Relaxed surfaces of Li2V2Si5O13 (P-1)

Miller indices refer to the conventional cell with roughly a = 7.5 Å, b = 7.6 Å, c = 10.0 Å, alpha = 83.3°, beta = 68.5°, gamma = 75.4°. A slab's termination, or an adsorbate's site, needn't be the most stable one. Unless it was free, the lattice is the bulk crystal's, which may come from another functional.

A (010) slab with H2O added as an adsorbate (2 H, 8 Li, 53 O, 20 Si and 8 V atoms), relaxed in r2SCAN with the first 65 atoms held:
91
Lattice="7.3704 0 0 -3.6477 9.1881 0 0 0 28.3069" pbc="T T F"
O 4.887 1.045 6.246
Li -0.867 5.58 6.22
O 0.906 0.972 6.269
O 0.998 3.694 6.768
O 4.828 3.721 6.902
V 1.058 8.43 7.007
O 0.609 6.297 7.123
V -2.606 8.411 7.136
Si 0.738 2.154 7.306
Si 5.114 2.156 7.345
O -2.145 6.291 7.39
Si 1.319 4.992 7.722
Si 4.467 4.977 7.905
O 2.888 5.201 7.9
O -0.751 2.21 7.984
O 2.897 8.346 8.05
O -0.759 8.759 8.067
O 1.679 1.898 8.617
Li -0.695 6.85 8.63
O 4.27 1.775 8.704
Si 2.914 0.926 9.036
O 0.67 4.662 9.193
O 4.99 4.546 9.388
Si 2.772 8.222 9.66
O 1.332 7.463 9.899
Li 6.377 2.142 9.954
O 3.905 7.175 10.173
O 6.465 0.344 10.607
O 2.845 0.617 10.609
O 2.779 3.926 10.607
Si 1.206 4.134 10.638
O -0.991 6.928 10.693
Si 4.344 4.091 10.819
O 0.468 2.841 11.19
Si 0.537 6.989 11.216
O 5.016 2.758 11.354
Si -2.464 6.863 11.395
O 0.919 5.441 11.637
V 1.009 0.827 11.806
V 4.572 0.805 11.881
O 4.67 5.323 11.866
Li -0.912 3.175 12.351
O 0.819 7.898 12.519
O -2.576 7.938 12.592
O 2.756 1.069 13.215
O 6.732 1.109 13.287
Li 1.093 5.825 13.456
O 2.879 3.684 13.94
V 2.978 8.201 13.925
V -0.829 8.179 14.001
O -0.739 3.565 14.17
Si 2.644 2.143 14.411
O 2.533 6.249 14.453
Si -0.357 2.018 14.591
O -0.289 6.165 14.616
Si 3.206 4.915 14.988
O 1.171 2.078 15.114
Si -1.026 4.872 15.168
O 4.771 5.08 15.199
O -2.665 8.389 15.198
O 1.085 8.662 15.199
O 3.646 1.832 15.633
O 6.219 1.543 15.907
Li 1.172 6.864 15.852
Si 4.778 0.784 16.146
O 2.564 4.46 16.423
O -0.487 4.353 16.618
Si -2.737 8.093 16.767
O 3.259 7.272 17.086
Li 0.885 2.176 17.179
O -1.5 7.118 17.177
O 0.946 0.251 17.746
O 4.653 0.647 17.756
O 0.93 6.745 17.837
O 4.67 3.75 17.88
Si 3.094 4.021 17.908
Si -1.138 3.995 18.084
O 2.336 2.703 18.415
Si 2.447 6.848 18.448
Si -0.57 6.842 18.486
V 2.793 0.584 18.672
O -0.433 2.685 18.669
V 6.49 0.563 18.797
O 2.83 5.315 18.889
O -0.897 5.32 19.037
O -0.719 8.021 19.532
O 2.647 7.953 19.56
Li 1.056 3.032 19.75
H 0.179 4.939 20.727
H 1.676 5.016 21.033
O 0.924 4.414 21.063

A (010) slab with NH3 added as an adsorbate (3 H, 8 Li, 1 N, 52 O, 20 Si and 8 V atoms), relaxed in r2SCAN with the first 65 atoms held:
92
Lattice="7.3704 0 0 -3.6477 9.1881 0 0 0 28.3069" pbc="T T F"
O 4.887 1.045 6.246
Li -0.867 5.58 6.22
O 0.906 0.972 6.269
O 0.998 3.694 6.768
O 4.828 3.721 6.902
V 1.058 8.43 7.007
O 0.609 6.297 7.123
V -2.606 8.411 7.136
Si 0.738 2.154 7.306
Si 5.114 2.156 7.345
O -2.145 6.291 7.39
Si 1.319 4.992 7.722
Si 4.467 4.977 7.905
O 2.888 5.201 7.9
O -0.751 2.21 7.984
O 2.897 8.346 8.05
O -0.759 8.759 8.067
O 1.679 1.898 8.617
Li -0.695 6.85 8.63
O 4.27 1.775 8.704
Si 2.914 0.926 9.036
O 0.67 4.662 9.193
O 4.99 4.546 9.388
Si 2.772 8.222 9.66
O 1.332 7.463 9.899
Li 6.377 2.142 9.954
O 3.905 7.175 10.173
O 6.465 0.344 10.607
O 2.845 0.617 10.609
O 2.779 3.926 10.607
Si 1.206 4.134 10.638
O -0.991 6.928 10.693
Si 4.344 4.091 10.819
O 0.468 2.841 11.19
Si 0.537 6.989 11.216
O 5.016 2.758 11.354
Si -2.464 6.863 11.395
O 0.919 5.441 11.637
V 1.009 0.827 11.806
V 4.572 0.805 11.881
O 4.67 5.323 11.866
Li -0.912 3.175 12.351
O 0.819 7.898 12.519
O -2.576 7.938 12.592
O 2.756 1.069 13.215
O 6.732 1.109 13.287
Li 1.093 5.825 13.456
O 2.879 3.684 13.94
V 2.978 8.201 13.925
V -0.829 8.179 14.001
O -0.739 3.565 14.17
Si 2.644 2.143 14.411
O 2.533 6.249 14.453
Si -0.357 2.018 14.591
O -0.289 6.165 14.616
Si 3.206 4.915 14.988
O 1.171 2.078 15.114
Si -1.026 4.872 15.168
O 4.771 5.08 15.199
O -2.665 8.389 15.198
O 1.085 8.662 15.199
O 3.646 1.832 15.633
O 6.219 1.543 15.907
Li 1.172 6.864 15.852
Si 4.778 0.784 16.146
O 2.563 4.462 16.423
O -0.486 4.35 16.616
Si -2.733 8.091 16.768
O 3.266 7.267 17.092
Li 0.883 2.179 17.176
O -1.494 7.123 17.18
O 0.946 0.252 17.745
O 4.653 0.649 17.757
O 0.933 6.757 17.838
O 4.669 3.758 17.884
Si 3.092 4.021 17.907
Si -1.137 3.999 18.084
O 2.335 2.702 18.41
Si -0.566 6.84 18.492
Si 2.448 6.849 18.452
V 2.79 0.586 18.671
O -0.437 2.682 18.664
V 6.493 0.565 18.791
O 2.817 5.311 18.892
O -0.885 5.318 19.033
O -0.72 8.023 19.536
O 2.654 7.956 19.563
Li 1.049 3.07 19.737
H 0.276 4.946 21.115
H 1.896 4.962 21.099
N 1.094 4.367 21.284
H 1.105 4.152 22.273

A (010) slab (8 Li, 52 O, 20 Si and 8 V atoms), relaxed in r2SCAN with the first 65 atoms held:
88
Lattice="7.3704 0 0 -3.6477 9.1881 0 0 0 28.3069" pbc="T T F"
O 4.887 1.045 6.246
Li -0.867 5.58 6.22
O 0.906 0.972 6.269
O 0.998 3.694 6.768
O 4.828 3.721 6.902
V 1.058 8.43 7.007
O 0.609 6.297 7.123
V -2.606 8.411 7.136
Si 0.738 2.154 7.306
Si 5.114 2.156 7.345
O -2.145 6.291 7.39
Si 1.319 4.992 7.722
Si 4.467 4.977 7.905
O 2.888 5.201 7.9
O -0.751 2.21 7.984
O 2.897 8.346 8.05
O -0.759 8.759 8.067
O 1.679 1.898 8.617
Li -0.695 6.85 8.63
O 4.27 1.775 8.704
Si 2.914 0.926 9.036
O 0.67 4.662 9.193
O 4.99 4.546 9.388
Si 2.772 8.222 9.66
O 1.332 7.463 9.899
Li 6.377 2.142 9.954
O 3.905 7.175 10.173
O 6.465 0.344 10.607
O 2.845 0.617 10.609
O 2.779 3.926 10.607
Si 1.206 4.134 10.638
O -0.991 6.928 10.693
Si 4.344 4.091 10.819
O 0.468 2.841 11.19
Si 0.537 6.989 11.216
O 5.016 2.758 11.354
Si -2.464 6.863 11.395
O 0.919 5.441 11.637
V 1.009 0.827 11.806
V 4.572 0.805 11.881
O 4.67 5.323 11.866
Li -0.912 3.175 12.351
O 0.819 7.898 12.519
O -2.576 7.938 12.592
O 2.756 1.069 13.215
O 6.732 1.109 13.287
Li 1.093 5.825 13.456
O 2.879 3.684 13.94
V 2.978 8.201 13.925
V -0.829 8.179 14.001
O -0.739 3.565 14.17
Si 2.644 2.143 14.411
O 2.533 6.249 14.453
Si -0.357 2.018 14.591
O -0.289 6.165 14.616
Si 3.206 4.915 14.988
O 1.171 2.078 15.114
Si -1.026 4.872 15.168
O 4.771 5.08 15.199
O -2.665 8.389 15.198
O 1.085 8.662 15.199
O 3.646 1.832 15.633
O 6.219 1.543 15.907
Li 1.172 6.864 15.852
Si 4.778 0.784 16.146
O 2.56 4.459 16.418
O -0.489 4.345 16.613
Si -2.734 8.078 16.771
O 3.281 7.23 17.103
Li 0.875 2.15 17.177
O -1.498 7.106 17.189
O 0.939 0.244 17.74
O 4.655 0.659 17.756
O 0.932 6.791 17.825
O 4.663 3.799 17.902
Si 3.084 4.028 17.901
Si -1.138 4.011 18.082
O 2.325 2.713 18.414
Si -0.558 6.847 18.5
Si 2.438 6.848 18.462
V 2.787 0.59 18.674
O -0.43 2.705 18.68
V 6.492 0.572 18.799
O 2.73 5.285 18.905
O -0.822 5.308 19.037
O -0.726 8.029 19.537
Li 1.045 3.399 19.592
O 2.663 7.961 19.56
